Relaxed structures from a DFT study of these cases:
- an In vacancy with added 2 H near the interface of amorphous Al2O3 on amorphous In3GaZn2O8
- an In vacancy near the interface of amorphous Al2O3 on amorphous In3GaZn2O8

They can include metastable forms and reference structures, such as a clean host or a free molecule. Learned potentials proposed many of the starting structures, and made any amorphous part.

A periodic cell (Al52Ga10H2In29O158Zn20, charge -1), relaxed in r2SCAN:
271
Lattice="11 0 0 0 11 0 0 0 26.1985" pbc="T T T"
O 7.543 9.483 0.236
O 0.336 10.071 0.205
In 8.239 3.536 0.398
In 2.561 3.761 0.646
O 5.544 7.179 0.619
Zn 6.941 0.243 0.822
Zn 3.592 0.349 0.777
O 9.218 5.202 1.024
O 5.974 3.201 1.14
Ga 5.736 5.289 1.052
In 3.467 7.476 1.109
In 9.388 9.1 1.096
O 1.307 7.734 1.152
O 3.856 5.236 1.411
In 0.092 6.025 1.44
Zn 0.046 2.437 1.629
O 9.175 2.265 1.722
O 3.266 9.688 1.754
O 3.285 2.047 1.911
Zn 1.329 9.717 1.97
O 1.028 4.008 2.269
O 5.854 0.136 2.43
O 9.443 7.503 2.441
O 0.858 0.81 2.563
O 8.85 10.525 2.577
Zn 8.454 5.741 2.741
In 5.343 2.138 2.798
O 6.52 5.654 2.764
O 3.906 7.276 3.172
Zn 4.133 5.209 3.425
Ga 10.325 0.104 3.509
Ga 2.338 1.559 3.484
Zn 8.862 2.74 3.556
O 0.56 6.529 3.639
In 4.255 9.457 3.614
O 0.247 9.455 3.655
O 7.157 1.98 3.97
O 9.433 4.518 4.039
O 4.73 3.548 4.181
Ga 10.18 7.749 4.17
O 6.149 8.926 4.181
In 7.251 10.713 4.182
O 3.531 0.381 4.295
In 0.644 4.451 4.336
Zn 2.3 7.138 4.332
O 10.021 1.497 4.616
In 6.42 6.902 4.619
O 2.662 5.302 4.823
O 1.758 2.6 4.887
O 8.534 7.149 5.057
O 2.945 8.718 5.269
Zn 1.179 9.498 5.415
O 8.801 10.164 5.626
In 6.298 2.911 5.654
O 6.834 5.027 5.733
O 10.833 8.123 5.942
O 6.303 0.494 5.999
Zn 4.281 0.535 6.087
In 8.955 5.012 6.099
In 3.114 3.967 6.258
O 0.117 4.89 6.323
O 5.179 6.986 6.322
In 9.154 1.061 6.502
Zn 1.197 1.603 6.54
O 4.485 2.43 6.606
O 8.125 2.98 6.764
In 8.846 8.437 6.947
O 1.164 10.674 6.895
Zn 0.389 6.602 7.128
In 3.885 8.263 7.222
Zn 5.862 5.542 7.408
O 10.619 2.031 7.496
O 4.266 10.32 7.637
O 2.114 2.874 7.744
O 9.361 6.444 7.691
O 1.798 7.773 7.937
In 6.413 10.768 8.029
O 4.139 4.792 8.113
O 7.196 8.775 8.207
Ga 0.932 9.469 8.246
O 8.35 0.578 8.392
In 4.009 2.617 8.72
O 10.166 9.166 8.809
O 5.948 1.777 8.867
In 7.761 2.825 8.885
O 6.795 4.874 8.991
In 0.365 3.048 9.098
Zn 8.594 5.639 9.283
O 4.403 8.054 9.327
O 9.439 3.886 9.722
O 1.775 9.678 9.878
In 3.908 10.155 9.918
O 3.199 1.149 9.975
Zn 2.327 7.574 9.987
In 9.247 0.069 10.179
In 4.663 5.309 10.168
In 6.537 8.323 10.244
O 6.007 10.411 10.188
O 10.809 1.379 10.394
O 1.807 3.742 10.398
Ga 10.144 8.05 10.356
O 8.497 7.194 10.481
O 0.51 6.916 10.641
Zn 1.456 0.463 10.679
O 4.629 3.29 10.715
Zn 5.959 1.544 10.885
O 7.962 1.679 10.877
O 3.152 6.333 11.192
O 6.053 6.41 11.336
Ga 3.006 2.726 11.534
O 9.857 9.517 11.537
In 9.296 2.91 11.853
In 1.429 5.295 11.857
H 5.534 6.904 11.994
O 3.714 9.782 11.992
Zn 8.033 6.296 12.186
O 2.07 1.312 12.307
O 6.527 8.722 12.401
O 10.824 4.053 12.5
O 5.33 1.23 12.672
O 8.031 4.471 12.686
Zn 5.46 10.29 12.726
O 2.872 4.012 12.861
H 3.548 6.962 13.188
O 10.034 1.388 13.308
Ga 9.94 8.934 13.302
In 2.489 9.442 13.532
Ga 0.856 1.423 13.621
O 8.767 7.484 13.573
O 0.648 8.34 13.723
O 3.48 7.568 13.94
O 0.976 5.628 14.105
Ga 5.91 1.995 14.185
Al 10.989 4.209 14.232
O 5.689 3.843 14.278
Al 7.507 4.149 14.326
Zn 3.852 4.389 14.347
In 7.077 8.458 14.422
O 7.714 2.366 14.52
O 1.319 10.9 14.534
O 6.295 10.374 14.638
O 0.939 2.839 14.78
O 9.42 9.902 14.81
Al 0.771 7.086 14.974
In 9.188 1.044 15.218
O 9.522 4.433 15.244
O 7.3 5.637 15.376
O 3.079 9.336 15.648
O 4.05 5.739 15.842
Al 3.666 7.61 15.816
O 5.263 1.527 15.92
O 10.255 7.236 15.903
O 5.63 7.646 15.878
Al 8.956 6.018 16.01
Al 6.153 0.011 16.248
O 1.963 6.898 16.23
Al 1.84 10.479 16.201
O 3.026 3.496 16.284
Al 9.762 8.936 16.29
Al 5.761 5.817 16.361
Al 1.257 2.608 16.543
O 8.092 8.358 16.567
O 10.412 2.024 16.732
Al 2.391 5.178 16.656
O 7.837 0.341 16.77
O 2.091 1.089 16.844
Al 4.554 2.83 16.935
O 0.297 9.704 16.904
O 0.673 4.321 17.017
O 5.719 4.163 17.222
Al 9.78 3.627 17.257
Al 6.545 8.247 17.436
O 5.509 9.814 17.367
O 8.882 5.204 17.604
O 8.038 2.889 17.754
O 3.886 7.728 17.843
O 6.586 6.401 17.944
Al 7.254 4.445 18.101
O 2.611 10.225 18.203
Al 7.915 1.233 18.294
Al 4.106 9.38 18.327
O 4.209 2.006 18.437
O 2.559 5.296 18.42
Al 0.841 9.617 18.633
Al 2.549 1.102 18.678
O 1.442 2.569 18.724
Al 2.705 6.958 18.91
Al 1.091 4.378 19.022
O 6.473 0.622 19.145
O 10.207 3.51 19.11
O 1.325 8.002 19.138
O 6.824 8.558 19.207
O 10.147 9.108 19.246
O 9.315 0.894 19.334
Al 10.875 1.864 19.447
O 0.045 5.773 19.427
O 0.792 0.217 19.504
Al 7.193 6.826 19.662
O 7.467 4.744 19.857
Al 9.423 5.049 19.875
Al 10.65 7.453 19.88
Al 5.069 1.56 19.952
O 8.907 6.823 20.002
O 4.528 9.376 20.125
Al 9.461 10.368 20.234
Al 6.373 10.014 20.252
O 3.329 0.898 20.392
O 3.409 6.803 20.526
O 1.822 4.315 20.864
O 5.913 6.419 20.851
O 5.887 2.855 20.96
O 7.956 10.227 21.051
O 0.431 1.92 21.208
Al 6.119 4.662 21.295
Al 4.804 7.788 21.282
Al 0.946 0.21 21.404
O 5.553 0.385 21.366
O 2.062 9.838 21.527
Al 3.781 10.503 21.465
O 9.805 4.658 21.584
Al 2.914 5.509 21.607
O 0.119 7.461 21.6
O 10.402 10.429 21.705
O 6.147 8.803 21.962
Al 1.34 3.109 22.054
O 4.335 4.599 22.191
Al 6.481 1.7 22.294
Al 1.672 8.169 22.37
Al 0.069 5.776 22.48
O 3.596 8.277 22.576
Al 7.53 9.597 22.641
O 8.145 2.305 22.679
O 7.154 4.87 22.816
O 1.849 6.309 22.77
Al 8.797 4.114 22.944
O 2.73 2.431 22.991
O 0.593 4.049 23.304
O 3.956 10.929 23.281
O 0.985 0.432 23.411
Al 10.439 10.032 23.406
Al 4.112 3.42 23.5
O 8.958 8.93 23.456
O 6.995 0.099 23.555
O 5.557 2.403 23.678
O 9.781 5.912 23.733
O 0.716 8.817 23.849
Al 2.618 0.871 23.861
O 4.963 6.435 24.088
Al 6.518 5.772 24.225
Al 4.1 7.906 24.208
Al 8.521 1.526 24.255
Al 5.38 10.806 24.344
Al 9.212 7.404 24.4
O 9.809 0.34 24.557
O 9.312 3.379 24.587
O 7.514 7.135 24.824
O 5.34 9.103 24.813
Al 0.049 3.85 24.949
O 3.979 3.4 25.287
O 2.776 8.048 25.346
Al 0.506 0.611 25.363
O 2.327 0.624 25.543
O 7.436 1.796 25.649
Al 5.655 2.588 25.587
O 6.572 4.627 25.575
Al 0.977 8.413 25.62
O 5.159 0.768 25.825
O 10.219 7.78 25.794
Al 6.511 8.224 25.821
O 0.424 2.334 25.858
O 0.99 4.955 25.958

A periodic cell (Al52Ga10H2In29O158Zn20, charge -1), relaxed in r2SCAN:
271
Lattice="11 0 0 0 11 0 0 0 26.1985" pbc="T T T"
O 7.542 9.478 0.242
O 0.335 10.073 0.207
In 8.247 3.523 0.386
In 2.556 3.763 0.642
O 5.551 7.168 0.627
Zn 6.936 0.237 0.828
Zn 3.584 0.356 0.776
O 9.218 5.192 1.018
O 5.964 3.193 1.147
Ga 5.734 5.275 1.054
In 3.475 7.471 1.113
In 9.394 9.114 1.091
O 1.318 7.736 1.159
O 3.854 5.233 1.418
In 0.087 6.034 1.423
Zn 0.05 2.438 1.624
O 9.181 2.259 1.715
O 3.268 9.691 1.746
O 3.28 2.054 1.908
Zn 1.333 9.724 1.966
O 1.033 4.004 2.269
O 5.847 0.122 2.435
O 9.439 7.502 2.42
O 0.864 0.814 2.568
O 8.845 10.537 2.57
Zn 8.454 5.736 2.73
In 5.327 2.13 2.802
O 6.521 5.646 2.762
O 3.935 7.282 3.172
Zn 4.134 5.206 3.429
Ga 10.32 0.114 3.505
Ga 2.336 1.574 3.485
Zn 8.865 2.752 3.542
O 0.566 6.532 3.622
O 0.235 9.46 3.631
In 4.276 9.486 3.588
O 7.159 1.989 3.941
O 9.44 4.525 4.029
Ga 10.18 7.749 4.138
O 4.722 3.544 4.194
O 6.147 8.947 4.223
In 7.259 10.729 4.176
O 3.567 0.42 4.277
In 0.651 4.458 4.328
Zn 2.308 7.147 4.299
O 10.037 1.52 4.605
In 6.411 6.907 4.592
O 2.663 5.315 4.829
O 1.772 2.613 4.898
O 8.528 7.154 5.026
O 2.928 8.751 5.216
Zn 1.159 9.515 5.393
In 6.314 2.905 5.64
O 8.829 10.187 5.593
O 6.847 5.024 5.702
O 10.826 8.13 5.905
O 6.331 0.541 5.992
Zn 4.296 0.565 6.072
In 8.96 5.012 6.086
In 3.137 3.975 6.256
O 0.119 4.892 6.309
O 5.12 6.937 6.263
In 9.186 1.07 6.491
Zn 1.198 1.642 6.555
O 4.508 2.448 6.635
O 8.144 2.977 6.745
In 8.855 8.437 6.887
O 1.155 10.704 6.862
Zn 0.382 6.613 7.089
In 3.881 8.293 7.131
Zn 5.858 5.517 7.347
O 10.623 2.046 7.531
O 4.296 10.326 7.584
O 9.368 6.454 7.666
O 2.121 2.911 7.76
O 1.768 7.811 7.875
O 7.14 8.748 8.037
In 6.421 10.782 8.009
O 4.178 4.792 8.149
Ga 0.934 9.528 8.236
O 8.363 0.57 8.375
In 4.007 2.62 8.746
O 10.172 9.203 8.799
O 5.96 1.768 8.919
In 7.801 2.798 8.863
O 6.859 4.837 8.91
In 0.392 3.066 9.135
O 4.317 8.067 9.233
Zn 8.637 5.643 9.281
O 9.454 3.886 9.728
Zn 2.313 7.604 9.843
O 3.251 1.085 9.901
O 1.783 9.69 9.869
In 3.941 10.131 9.905
In 6.503 8.218 10.014
In 4.918 5.272 10.132
In 9.308 0.087 10.153
O 6.066 10.288 10.162
O 10.879 1.371 10.389
O 1.82 3.876 10.403
O 8.54 7.248 10.412
Ga 10.175 8.096 10.355
O 0.564 6.965 10.641
Zn 1.561 0.512 10.711
O 4.614 3.312 10.75
Zn 5.966 1.547 10.904
O 7.979 1.665 10.865
O 3.19 6.364 11.109
O 6.079 6.55 11.188
O 9.891 9.552 11.537
Ga 2.99 2.959 11.643
In 9.255 2.926 11.866
In 1.325 5.37 11.897
H 3.596 6.848 11.854
O 3.689 9.789 12.009
Zn 7.867 6.39 12.11
O 2.106 1.49 12.296
O 10.871 3.936 12.481
H 5.533 8.018 12.519
O 8.062 4.561 12.63
O 6.249 8.67 12.594
O 5.327 1.323 12.687
O 2.892 4.28 12.902
Zn 5.311 10.411 12.906
O 10.023 1.389 13.324
Ga 9.936 8.985 13.31
O 8.674 7.608 13.474
In 2.542 9.171 13.544
Ga 0.87 1.401 13.613
O 0.611 8.303 13.746
Zn 4.07 5.296 13.948
O 3.606 7.306 13.936
O 0.799 5.652 14.05
Ga 5.795 2.253 14.16
O 5.683 4.106 14.168
Al 10.961 4.151 14.216
Al 7.544 4.262 14.282
O 1.387 10.836 14.415
O 7.638 2.467 14.472
In 7.109 8.484 14.571
O 6.269 10.386 14.656
O 0.929 2.813 14.793
O 9.408 9.934 14.825
Al 0.7 7.055 15.005
In 9.106 1.112 15.202
O 9.468 4.42 15.163
O 7.328 5.711 15.402
O 3.059 9.281 15.64
Al 3.668 7.567 15.81
O 5.212 1.613 15.855
O 10.175 7.245 15.913
O 5.637 7.655 15.938
O 4.071 5.73 15.974
Al 8.989 5.933 16.038
Al 1.812 10.463 16.113
Al 6.088 0.084 16.233
O 1.934 6.837 16.201
Al 9.741 8.968 16.312
O 2.943 3.464 16.421
Al 5.786 5.822 16.412
Al 1.254 2.601 16.56
O 8.06 8.504 16.633
O 7.768 0.415 16.746
O 10.373 2.003 16.734
Al 2.418 5.145 16.674
O 2.041 1.041 16.827
Al 4.509 2.867 16.939
O 0.306 9.684 16.882
O 0.6 4.299 17.054
O 5.742 4.149 17.235
Al 9.784 3.57 17.357
O 5.477 9.864 17.374
Al 6.52 8.286 17.477
O 8.889 5.156 17.624
O 8.04 2.872 17.826
O 3.873 7.737 17.868
O 6.613 6.404 17.977
Al 7.254 4.424 18.141
O 2.605 10.22 18.234
Al 7.901 1.211 18.316
Al 4.097 9.386 18.349
O 4.218 1.963 18.418
O 2.525 5.298 18.442
Al 0.846 9.608 18.619
Al 2.546 1.079 18.66
O 1.425 2.535 18.733
Al 2.7 6.955 18.926
Al 1.075 4.362 19.032
O 1.312 7.99 19.139
O 6.473 0.604 19.182
O 10.203 3.48 19.179
O 6.799 8.563 19.239
O 10.138 9.09 19.228
O 9.31 0.863 19.34
O 0.773 0.186 19.525
Al 10.874 1.831 19.48
O 0.026 5.754 19.452
Al 7.19 6.831 19.685
O 7.469 4.737 19.891
Al 9.414 5.041 19.919
Al 10.649 7.443 19.887
Al 5.057 1.549 19.952
O 8.901 6.82 20.027
O 4.523 9.375 20.151
Al 9.463 10.339 20.24
Al 6.367 10.014 20.287
O 3.325 0.894 20.395
O 3.404 6.797 20.541
O 1.821 4.295 20.871
O 5.909 6.418 20.87
O 5.871 2.854 20.957
O 7.96 10.21 21.071
O 0.43 1.893 21.234
Al 6.11 4.66 21.309
Al 4.798 7.786 21.296
Al 0.941 0.183 21.411
O 5.546 0.385 21.392
O 2.066 9.826 21.547
Al 3.774 10.504 21.475
O 9.794 4.651 21.621
Al 2.908 5.496 21.611
O 0.123 7.449 21.609
O 10.402 10.397 21.715
O 6.142 8.801 21.988
Al 1.343 3.091 22.062
O 4.331 4.592 22.202
Al 6.465 1.708 22.288
Al 1.675 8.152 22.381
Al 0.071 5.765 22.502
O 3.594 8.26 22.592
O 8.133 2.282 22.68
Al 7.537 9.579 22.66
O 7.15 4.853 22.828
O 1.85 6.294 22.781
O 2.732 2.411 22.997
Al 8.779 4.07 22.952
O 0.602 4.035 23.311
O 3.953 10.914 23.296
O 0.977 0.411 23.431
Al 10.443 10.014 23.419
Al 4.106 3.41 23.506
O 8.963 8.912 23.475
O 7.011 0.086 23.582
O 5.554 2.395 23.684
O 9.815 5.905 23.776
Al 2.613 0.855 23.87
O 0.719 8.8 23.86
O 4.969 6.425 24.106
Al 6.523 5.76 24.236
Al 4.106 7.895 24.219
Al 8.478 1.465 24.25
Al 9.223 7.391 24.422
Al 5.381 10.795 24.353
O 9.798 0.321 24.565
O 9.302 3.368 24.588
O 7.522 7.12 24.837
O 5.346 9.092 24.823
Al 0.034 3.858 24.947
O 3.977 3.397 25.292
Al 0.495 0.614 25.362
O 2.783 8.043 25.355
O 2.317 0.63 25.552
Al 5.651 2.583 25.595
O 6.571 4.61 25.581
Al 0.986 8.409 25.628
O 7.428 1.782 25.659
O 5.154 0.762 25.829
O 10.228 7.775 25.814
Al 6.517 8.212 25.828
O 0.415 2.338 25.855
O 0.987 4.956 25.958

A periodic cell (Al52Ga10H2In29O158Zn20, charge -1), relaxed in r2SCAN:
271
Lattice="11 0 0 0 11 0 0 0 26.1985" pbc="T T T"
O 7.546 9.475 0.24
O 0.337 10.069 0.2
In 8.235 3.522 0.394
O 5.54 7.16 0.611
In 2.553 3.748 0.653
Zn 6.965 0.243 0.829
Zn 3.595 0.347 0.775
O 9.217 5.19 1
O 5.965 3.187 1.147
Ga 5.728 5.271 1.054
In 3.466 7.462 1.109
In 9.404 9.117 1.088
O 1.316 7.731 1.151
O 3.851 5.223 1.417
In 0.09 6.021 1.422
Zn 0.048 2.391 1.641
O 9.174 2.247 1.7
O 3.272 9.684 1.74
O 3.284 2.039 1.906
Zn 1.336 9.742 1.96
O 1.03 3.969 2.265
O 5.858 0.117 2.423
O 9.459 7.487 2.392
O 0.864 0.78 2.592
O 8.853 10.541 2.557
Zn 8.456 5.737 2.718
In 5.325 2.121 2.804
O 6.525 5.649 2.753
O 3.948 7.273 3.16
Zn 4.147 5.207 3.431
Ga 2.344 1.552 3.483
Zn 8.874 2.756 3.524
Ga 10.299 0.077 3.57
O 0.588 6.504 3.598
O 0.241 9.433 3.613
In 4.292 9.48 3.574
O 7.168 1.992 3.927
O 9.45 4.53 4.011
Ga 10.21 7.726 4.104
O 4.739 3.546 4.191
O 6.161 8.944 4.219
In 7.263 10.73 4.158
O 3.608 0.424 4.267
In 0.667 4.431 4.325
Zn 2.324 7.129 4.292
O 10.062 1.556 4.59
In 6.422 6.904 4.601
O 2.67 5.3 4.826
O 1.801 2.602 4.89
O 8.552 7.16 4.988
O 2.948 8.746 5.186
Zn 1.18 9.502 5.366
O 8.925 10.221 5.492
In 6.336 2.922 5.625
O 6.866 5.035 5.703
O 10.868 8.104 5.869
O 6.375 0.54 5.986
Zn 4.327 0.575 6.072
In 8.976 5.023 6.068
O 5.101 6.9 6.242
In 3.169 3.974 6.264
O 0.132 4.871 6.305
In 9.18 1.094 6.467
Zn 1.227 1.615 6.527
O 4.552 2.451 6.643
O 8.162 2.991 6.739
In 8.923 8.461 6.812
O 1.221 10.683 6.832
Zn 0.413 6.596 7.083
In 3.889 8.296 7.097
Zn 5.86 5.509 7.37
O 10.657 1.98 7.522
O 9.402 6.477 7.624
O 4.313 10.333 7.586
O 2.154 2.869 7.738
O 7.154 8.769 7.841
O 1.79 7.807 7.851
In 6.423 10.8 8.016
O 4.185 4.778 8.153
Ga 0.972 9.524 8.214
O 8.364 0.574 8.348
O 10.193 9.233 8.748
In 4.026 2.639 8.766
O 5.965 1.748 8.947
In 7.78 2.831 8.853
O 6.899 4.871 8.903
In 0.422 3.028 9.104
Zn 8.708 5.628 9.228
O 4.385 8.029 9.155
O 9.493 3.872 9.683
In 6.538 8.107 9.729
Zn 2.296 7.537 9.828
O 1.832 9.682 9.836
In 3.988 10.084 9.927
O 3.332 1.087 9.977
In 9.309 0.107 10.123
In 4.732 5.385 10.218
O 6.124 10.141 10.168
O 8.539 7.263 10.318
Ga 10.173 8.115 10.297
O 10.902 1.356 10.388
O 1.875 3.754 10.375
O 0.49 6.929 10.571
Zn 1.588 0.482 10.693
O 7.99 1.696 10.843
O 4.668 3.346 10.77
Zn 5.974 1.675 10.945
O 3.112 6.359 11.043
O 6.115 6.641 11.147
O 9.903 9.569 11.495
Ga 3.03 2.852 11.611
In 9.301 2.952 11.807
In 1.437 5.363 11.81
Zn 7.91 6.356 12.004
O 3.627 9.864 12.03
H 5.78 7.685 12.241
O 2.104 1.42 12.316
O 10.893 4.013 12.412
O 8.029 4.541 12.565
O 5.373 1.258 12.7
O 2.895 4.165 12.888
Zn 5.31 10.321 12.901
O 5.741 8.343 12.998
O 10.011 1.421 13.297
Ga 9.906 9.002 13.264
O 8.608 7.666 13.353
In 2.44 9.296 13.534
Ga 0.846 1.424 13.599
H 4.361 7.655 13.553
O 0.585 8.317 13.726
Zn 4.001 5.06 14.045
O 0.907 5.653 14.048
O 3.531 7.337 14.002
Al 10.982 4.199 14.143
Ga 5.832 2.205 14.165
O 5.697 4.059 14.181
Al 7.566 4.266 14.242
O 7.657 2.473 14.493
O 1.311 10.875 14.475
In 7.091 8.409 14.589
O 6.319 10.359 14.636
O 0.903 2.845 14.767
O 9.409 9.934 14.804
O 9.452 4.492 15.016
Al 0.692 7.059 14.976
In 9.107 1.104 15.181
O 7.304 5.741 15.361
O 3.022 9.304 15.634
O 5.215 1.583 15.858
O 10.149 7.247 15.855
Al 3.628 7.597 15.911
O 4.039 5.729 15.956
Al 8.979 5.92 15.989
O 5.589 7.647 15.985
Al 6.105 0.054 16.215
O 1.908 6.857 16.208
Al 1.785 10.478 16.159
Al 9.727 8.97 16.286
O 2.933 3.469 16.402
Al 5.769 5.817 16.401
Al 1.226 2.615 16.525
O 8.048 8.491 16.626
O 7.777 0.401 16.747
O 10.358 2.02 16.712
Al 2.374 5.146 16.675
O 2.014 1.068 16.846
Al 4.501 2.851 16.928
O 0.276 9.683 16.904
O 0.587 4.296 17.063
O 5.733 4.143 17.214
Al 9.769 3.545 17.409
O 5.465 9.857 17.37
Al 6.513 8.278 17.486
O 8.873 5.126 17.56
O 8.025 2.858 17.852
O 3.826 7.753 17.875
O 6.608 6.386 17.976
Al 7.243 4.421 18.131
O 2.582 10.227 18.221
Al 7.891 1.193 18.32
O 4.207 1.971 18.42
O 2.51 5.303 18.441
Al 4.082 9.405 18.358
Al 0.82 9.609 18.64
Al 2.53 1.096 18.673
O 1.411 2.544 18.776
Al 2.675 6.954 18.947
Al 1.07 4.36 19.052
O 6.461 0.586 19.179
O 10.184 3.476 19.205
O 1.295 7.992 19.157
O 6.787 8.549 19.242
O 9.304 0.861 19.348
O 10.124 9.086 19.255
O 0.762 0.186 19.549
Al 10.867 1.829 19.517
O 0.008 5.75 19.451
Al 7.18 6.815 19.687
O 7.47 4.735 19.884
Al 10.634 7.438 19.903
Al 5.053 1.542 19.953
Al 9.405 5.035 19.954
O 8.89 6.811 20.037
O 4.51 9.37 20.149
Al 6.357 10.004 20.294
Al 9.456 10.342 20.256
O 3.323 0.887 20.392
O 3.396 6.791 20.548
O 1.807 4.305 20.887
O 5.897 6.404 20.868
O 5.874 2.844 20.956
O 7.95 10.208 21.075
O 0.416 1.893 21.262
Al 6.103 4.648 21.314
Al 4.793 7.777 21.302
Al 0.93 0.182 21.444
O 5.538 0.378 21.391
O 2.057 9.824 21.549
Al 3.767 10.498 21.481
O 9.8 4.642 21.639
Al 2.905 5.495 21.63
O 0.118 7.435 21.621
O 10.389 10.397 21.733
O 6.138 8.793 21.977
Al 1.338 3.093 22.078
O 4.327 4.581 22.201
Al 6.467 1.695 22.294
Al 1.67 8.153 22.39
Al 0.074 5.759 22.525
O 3.591 8.267 22.59
O 8.132 2.284 22.683
Al 7.526 9.575 22.664
O 7.146 4.853 22.827
O 1.852 6.298 22.799
O 2.731 2.409 22.997
Al 8.777 4.077 22.969
O 0.607 4.038 23.33
O 3.951 10.911 23.298
O 0.983 0.412 23.434
Al 10.425 10 23.433
Al 4.104 3.405 23.511
O 8.949 8.901 23.478
O 7.001 0.084 23.574
O 5.552 2.392 23.683
O 9.796 5.893 23.781
Al 2.617 0.857 23.878
O 0.714 8.8 23.86
O 4.961 6.423 24.077
Al 6.512 5.758 24.236
Al 4.106 7.896 24.217
Al 8.495 1.484 24.256
Al 9.21 7.381 24.428
Al 5.38 10.794 24.356
O 9.798 0.318 24.566
O 9.305 3.354 24.592
O 7.511 7.113 24.84
O 5.349 9.089 24.817
Al 0.035 3.846 24.965
O 3.972 3.388 25.294
O 2.781 8.044 25.348
Al 0.5 0.607 25.361
O 2.321 0.625 25.556
Al 5.649 2.58 25.596
O 6.559 4.602 25.574
Al 0.985 8.405 25.628
O 7.427 1.78 25.654
O 5.155 0.761 25.827
O 10.227 7.777 25.804
Al 6.516 8.213 25.833
O 0.418 2.326 25.863
O 0.991 4.95 25.962
